Relaxed crystal structures

KCoS2 (I-42d), relaxed in r2SCAN:
{"group": "I-42d", "cell": {"a": 6.913, "c": 7.451}, "sites": [["K", "4a", 0, 0, 0], ["Co", "4b", 0, 0, 0.5], ["S", "8d", 0.3641, 0.25, 0.125]]}

CsFeS2 (I-42d), relaxed in r2SCAN:
{"group": "I-42d", "cell": {"a": 7.103, "c": 9.123}, "sites": [["Cs", "4a", 0, 0, 0], ["Fe", "4b", 0, 0, 0.5], ["S", "8d", 0.3976, 0.25, 0.125]]}

KNiS2 (I-42d), relaxed in r2SCAN:
{"group": "I-42d", "cell": {"a": 6.81, "c": 8.014}, "sites": [["K", "4a", 0, 0, 0], ["Ni", "4b", 0, 0, 0.5], ["S", "8d", 0.3697, 0.25, 0.125]]}

KRuS2 (I-42d), relaxed in r2SCAN:
{"group": "I-42d", "cell": {"a": 7.068, "c": 7.644}, "sites": [["K", "4a", 0, 0, 0], ["Ru", "4b", 0, 0, 0.5], ["S", "8d", 0.3642, 0.25, 0.125]]}

LiCoS2 (I-42d), relaxed in r2SCAN:
{"group": "I-42d", "cell": {"a": 5.519, "c": 9.801}, "sites": [["Li", "4a", 0, 0, 0], ["Co", "4b", 0, 0, 0.5], ["S", "8d", 0.2906, 0.25, 0.125]]}
